Relaxed structures: MgPd2Sb

In MgPd2Sb, one Sb atom in 8 was replaced by Sn or Bi. All runs used one cell of 32 atoms, in which the atoms and the lattice relaxed.

MgPd2Sb (Fm-3m), relaxed in r2SCAN:
{"group": "Fm-3m", "cell": {"a": 6.489}, "sites": [["Mg", "4a", 0, 0, 0], ["Pd", "8c", 0.25, 0.25, 0.25], ["Sb", "4b", 0, 0, 0.5]]}

MgPd2Sb (Fm-3m), relaxed in PBEsol:
{"group": "Fm-3m", "cell": {"a": 6.453}, "sites": [["Mg", "4a", 0, 0, 0], ["Pd", "8c", 0.25, 0.25, 0.25], ["Sb", "4b", 0, 0, 0.5]]}

MgPd2Sb (Fm-3m), relaxed in r2SCAN+rVV10+SOC:
{"group": "Fm-3m", "cell": {"a": 6.461}, "sites": [["Mg", "4a", 0, 0, 0], ["Pd", "8c", 0.25, 0.25, 0.25], ["Sb", "4b", 0, 0, 0.5]]}

MgPd2Sb (Fm-3m), relaxed in HSE06:
{"group": "Fm-3m", "cell": {"a": 6.481}, "sites": [["Mg", "4a", 0, 0, 0], ["Pd", "8c", 0.25, 0.25, 0.25], ["Sb", "4b", 0, 0, 0.5]]}

Sn substituting for Sb in MgPd2Sb (Fm-3m), 1 in 8, relaxed in r2SCAN:
{"group": "Fm-3m", "cell": {"a": 12.967}, "sites": [["Mg", "8c", 0.25, 0.25, 0.25], ["Mg", "24e", 0, 0, 0.2509], ["Pd", "32f", 0.1241, 0.1241, 0.3759], ["Pd", "32f", 0.1247, 0.1247, 0.1247], ["Sb", "4a", 0, 0, 0], ["Sb", "24d", 0, 0.25, 0.25], ["Sn", "4b", 0, 0, 0.5]]}

Sn substituting for Sb in MgPd2Sb (Fm-3m), 1 in 8, relaxed in PBEsol:
{"group": "Fm-3m", "cell": {"a": 12.897}, "sites": [["Mg", "8c", 0.25, 0.25, 0.25], ["Mg", "24e", 0, 0, 0.2508], ["Pd", "32f", 0.1244, 0.1244, 0.3756], ["Pd", "32f", 0.1247, 0.1247, 0.1247], ["Sb", "4a", 0, 0, 0], ["Sb", "24d", 0, 0.25, 0.25], ["Sn", "4b", 0, 0, 0.5]]}

Sn substituting for Sb in MgPd2Sb (Fm-3m), 1 in 8, relaxed in r2SCAN+rVV10+SOC:
{"group": "Fm-3m", "cell": {"a": 12.912}, "sites": [["Mg", "8c", 0.25, 0.25, 0.25], ["Mg", "24e", 0, 0, 0.2509], ["Pd", "32f", 0.1242, 0.1242, 0.3758], ["Pd", "32f", 0.1247, 0.1247, 0.1247], ["Sb", "4a", 0, 0, 0], ["Sb", "24d", 0, 0.25, 0.25], ["Sn", "4b", 0, 0, 0.5]]}

Sn substituting for Sb in MgPd2Sb (Fm-3m), 1 in 8, relaxed in HSE06:
{"group": "Fm-3m", "cell": {"a": 12.954}, "sites": [["Mg", "8c", 0.25, 0.25, 0.25], ["Mg", "24e", 0, 0, 0.2508], ["Pd", "32f", 0.1243, 0.1243, 0.3757], ["Pd", "32f", 0.1246, 0.1246, 0.1246], ["Sb", "4a", 0, 0, 0], ["Sb", "24d", 0, 0.25, 0.25], ["Sn", "4b", 0, 0, 0.5]]}

Bi substituting for Sb in MgPd2Sb (Fm-3m), 1 in 8, relaxed in r2SCAN:
{"group": "Fm-3m", "cell": {"a": 13.02}, "sites": [["Bi", "4b", 0, 0, 0.5], ["Mg", "8c", 0.25, 0.25, 0.25], ["Mg", "24e", 0, 0, 0.2502], ["Pd", "32f", 0.1255, 0.1255, 0.1255], ["Pd", "32f", 0.1299, 0.1299, 0.3701], ["Sb", "4a", 0, 0, 0], ["Sb", "24d", 0, 0.25, 0.25]]}

Bi substituting for Sb in MgPd2Sb (Fm-3m), 1 in 8, relaxed in PBEsol:
{"group": "Fm-3m", "cell": {"a": 12.947}, "sites": [["Bi", "4b", 0, 0, 0.5], ["Mg", "8c", 0.25, 0.25, 0.25], ["Mg", "24e", 0, 0, 0.2503], ["Pd", "32f", 0.1255, 0.1255, 0.1255], ["Pd", "32f", 0.1297, 0.1297, 0.3703], ["Sb", "4a", 0, 0, 0], ["Sb", "24d", 0, 0.25, 0.25]]}

Bi substituting for Sb in MgPd2Sb (Fm-3m), 1 in 8, relaxed in r2SCAN+rVV10+SOC:
{"group": "Fm-3m", "cell": {"a": 12.964}, "sites": [["Bi", "4b", 0, 0, 0.5], ["Mg", "8c", 0.25, 0.25, 0.25], ["Mg", "24e", 0, 0, 0.2503], ["Pd", "32f", 0.1256, 0.1256, 0.1256], ["Pd", "32f", 0.1301, 0.1301, 0.3699], ["Sb", "4a", 0, 0, 0], ["Sb", "24d", 0, 0.25, 0.25]]}

Bi substituting for Sb in MgPd2Sb (Fm-3m), 1 in 8, relaxed in HSE06:
{"group": "Fm-3m", "cell": {"a": 13.004}, "sites": [["Bi", "4b", 0, 0, 0.5], ["Mg", "8c", 0.25, 0.25, 0.25], ["Mg", "24e", 0, 0, 0.25], ["Pd", "32f", 0.1255, 0.1255, 0.1255], ["Pd", "32f", 0.1297, 0.1297, 0.3703], ["Sb", "4a", 0, 0, 0], ["Sb", "24d", 0, 0.25, 0.25]]}
